Relaxed crystal structures

Ti(SeO3)2 (P-3), no spin, relaxed in r2SCAN:
{"group": "P-3", "cell": {"a": 5.048, "c": 6.033}, "sites": [["Ti", "1a", 0, 0, 0], ["Se", "2d", "1/3", "2/3", 0.3052], ["O", "6g", 0.2825, 0.339, 0.1874]]}

Ti(SO3)2 (P-3), no spin, relaxed in r2SCAN:
{"group": "P-3", "cell": {"a": 4.922, "c": 6.023}, "sites": [["Ti", "1a", 0, 0, 0], ["S", "2d", "1/3", "2/3", 0.2902], ["O", "6g", 0.2706, 0.3562, 0.1874]]}
